Relaxed structures: P21/m HfTe3(001) on I4/mmm SnF4(001)

3 cells of HfTe3(001) on 4 of SnF4(001), with [100] along [110]; the film is strained by −2.5% and −2.6% in the plane and +1.9% along its normal. The learned potential PET-MAD placed the film on the substrate, for up to three pairs of terminations. DFT then relaxed up to 6 Å on each side of the interface, with the rest of the substrate held and the rest of the film rigid, and the same atoms of each slab alone.

The interface (80 F, 12 Hf, 20 Sn and 36 Te atoms), relaxed in r2SCAN+rVV10:
148
Lattice="4.0647 4.0647 0 -8.1294 8.1294 0 0 0 53.76" pbc="T T F"
F -0.011 4.065 7.393
F 4.053 4.065 7.393
F -4.076 8.13 7.393
F -0.011 8.13 7.393
F -0.002 2.03 9.256
F -2.037 4.061 9.256
Sn -0.004 4.061 9.271
F 2.028 4.061 9.256
Sn 4.061 4.061 9.271
F -4.066 6.095 9.256
F -0.002 6.095 9.256
F -6.101 8.126 9.256
Sn -4.068 8.126 9.271
F -2.037 8.126 9.256
Sn -0.004 8.126 9.271
F -4.066 10.159 9.256
F -0.004 4.067 11.161
F 4.061 4.067 11.161
F -4.069 8.132 11.161
F -0.004 8.132 11.161
F -2.034 2.034 11.294
F 2.03 2.034 11.294
F -6.099 6.099 11.294
F -2.034 6.099 11.294
Sn -2.032 2.032 13.185
F 0 2.032 13.185
Sn 2.032 2.032 13.185
F -2.032 4.065 13.185
F 2.032 4.065 13.185
Sn -6.097 6.097 13.185
F -4.065 6.097 13.185
Sn -2.032 6.097 13.185
F 0 6.097 13.185
F -6.097 8.129 13.185
F -2.032 8.129 13.185
F -4.065 10.162 13.185
F 0 0 15.088
F -2.032 2.032 15.085
F 2.032 2.032 15.085
F -4.065 4.065 15.088
F 0 4.065 15.088
F -6.097 6.097 15.085
F -2.032 6.097 15.085
F -4.065 8.129 15.088
Sn 0 0 16.988
F 0 2.032 16.988
Sn -4.065 4.065 16.988
F -2.032 4.065 16.988
Sn 0 4.065 16.988
F 2.032 4.065 16.988
F -4.065 6.097 16.988
F 0 6.097 16.988
F -6.097 8.129 16.988
Sn -4.065 8.129 16.988
F -2.032 8.129 16.988
F -4.065 10.162 16.988
F 0 0 18.888
F -2.032 2.032 18.891
F 2.032 2.032 18.891
F -4.065 4.065 18.888
F 0 4.065 18.888
F -6.097 6.097 18.891
F -2.032 6.097 18.891
F -4.065 8.129 18.888
Sn -2.032 2.032 20.791
F 0 2.032 20.791
Sn 2.032 2.032 20.791
F -2.032 4.065 20.791
F 2.032 4.065 20.791
Sn -6.097 6.097 20.791
F -4.065 6.097 20.791
Sn -2.032 6.097 20.791
F 0 6.097 20.791
F -6.097 8.129 20.791
F -2.032 8.129 20.791
F -4.065 10.162 20.791
F 0 4.083 22.647
F 2.027 2.027 22.695
F -4.064 4.095 22.723
F -2.043 6.098 22.695
F 2.025 6.103 22.694
F -8.095 8.125 22.655
F -4.038 8.127 22.744
F -2.042 10.15 22.696
Sn 0.008 0.015 24.541
Sn 0.014 4.074 24.535
F 0.019 2.045 24.594
Sn -4.049 4.075 24.61
F -2.015 4.08 24.648
F 2.041 4.076 24.59
Sn -4.055 8.146 24.632
F -4.054 6.111 24.748
F 0.01 6.103 24.655
F -6.091 8.138 24.696
F -2.019 8.144 24.733
F -4.049 10.18 24.671
F -0.063 0.062 26.432
F 0.041 4.036 26.428
F -3.996 4.025 26.505
F -4.07 8.193 26.529
Te 1.091 5.634 29.141
Te -3.811 6.146 29.233
Te -6.543 8.856 29.199
Te -1.724 8.259 29.34
Te -1.032 3.531 29.424
Te -4.429 10.941 29.388
Hf -0.706 1.134 31.019
Hf -3.42 3.843 31.021
Hf -6.13 6.547 31.025
Te 1.325 3.167 32.201
Te -1.386 5.876 32.2
Te -4.101 8.578 32.202
Te -2.066 2.485 33.232
Te -4.771 5.198 33.235
Te -7.48 7.911 33.234
Hf -0.03 4.519 34.411
Hf -2.74 7.229 34.411
Hf -5.45 9.939 34.411
Te 0.317 2.2 36.138
Te 2.341 4.148 36.096
Te -2.393 4.909 36.138
Te -0.368 6.858 36.096
Te -5.103 7.619 36.138
Te -3.078 9.568 36.096
Te -2.045 2.487 39.543
Te -4.755 5.197 39.543
Te -7.464 7.906 39.543
Te 0.015 4.588 39.59
Te -2.695 7.298 39.59
Te -5.405 10.007 39.59
Hf 2.386 4.222 41.273
Hf -0.324 6.932 41.273
Hf -3.034 9.641 41.273
Te 0.35 2.191 42.456
Te -2.36 4.901 42.456
Te -5.069 7.611 42.456
Te 1.033 5.581 43.485
Te -1.677 8.29 43.485
Te -4.386 11 43.485
Hf -1.006 3.543 44.673
Hf -3.715 6.253 44.673
Hf -6.425 8.963 44.673
Te -0.65 1.189 46.376
Te 1.35 3.194 46.356
Te -3.36 3.898 46.376
Te -1.36 5.904 46.356
Te -6.069 6.608 46.376
Te -4.069 8.613 46.356

The strained slab of P21/m HfTe3(001) alone (12 Hf and 36 Te atoms), relaxed in r2SCAN+rVV10:
48
Lattice="4.0647 4.0647 0 -8.1294 8.1294 0 0 0 30.24" pbc="T T F"
Te -1.068 3.507 6.586
Te 1.028 5.59 6.572
Te -3.778 6.216 6.585
Te -1.683 8.299 6.573
Te -6.488 8.926 6.584
Te -4.392 11.009 6.573
Hf -0.7 1.159 8.322
Hf -3.409 3.869 8.322
Hf -6.119 6.579 8.322
Te 1.332 3.191 9.487
Te -1.377 5.9 9.487
Te -4.087 8.61 9.487
Te -2.054 2.514 10.516
Te -4.763 5.224 10.516
Te -7.473 7.934 10.516
Hf -0.021 4.545 11.689
Hf -2.731 7.255 11.689
Hf -5.441 9.965 11.689
Te 0.326 2.225 13.416
Te 2.351 4.174 13.374
Te -2.384 4.935 13.416
Te -0.359 6.884 13.374
Te -5.093 7.645 13.416
Te -3.069 9.594 13.374
Te -2.035 2.512 16.821
Te -4.745 5.222 16.821
Te -7.455 7.932 16.821
Te 0.024 4.614 16.869
Te -2.685 7.323 16.869
Te -5.395 10.033 16.869
Hf 2.395 4.247 18.551
Hf -0.315 6.957 18.551
Hf -3.024 9.667 18.551
Te 0.36 2.217 19.734
Te -2.35 4.927 19.734
Te -5.06 7.637 19.734
Te 1.043 5.606 20.763
Te -1.667 8.316 20.763
Te -4.377 11.026 20.763
Hf -0.996 3.569 21.951
Hf -3.706 6.279 21.951
Hf -6.416 8.989 21.951
Te 1.36 3.219 23.634
Te -1.35 5.929 23.634
Te -4.06 8.639 23.634
Te -0.64 1.214 23.654
Te -3.35 3.924 23.654
Te -6.06 6.634 23.654
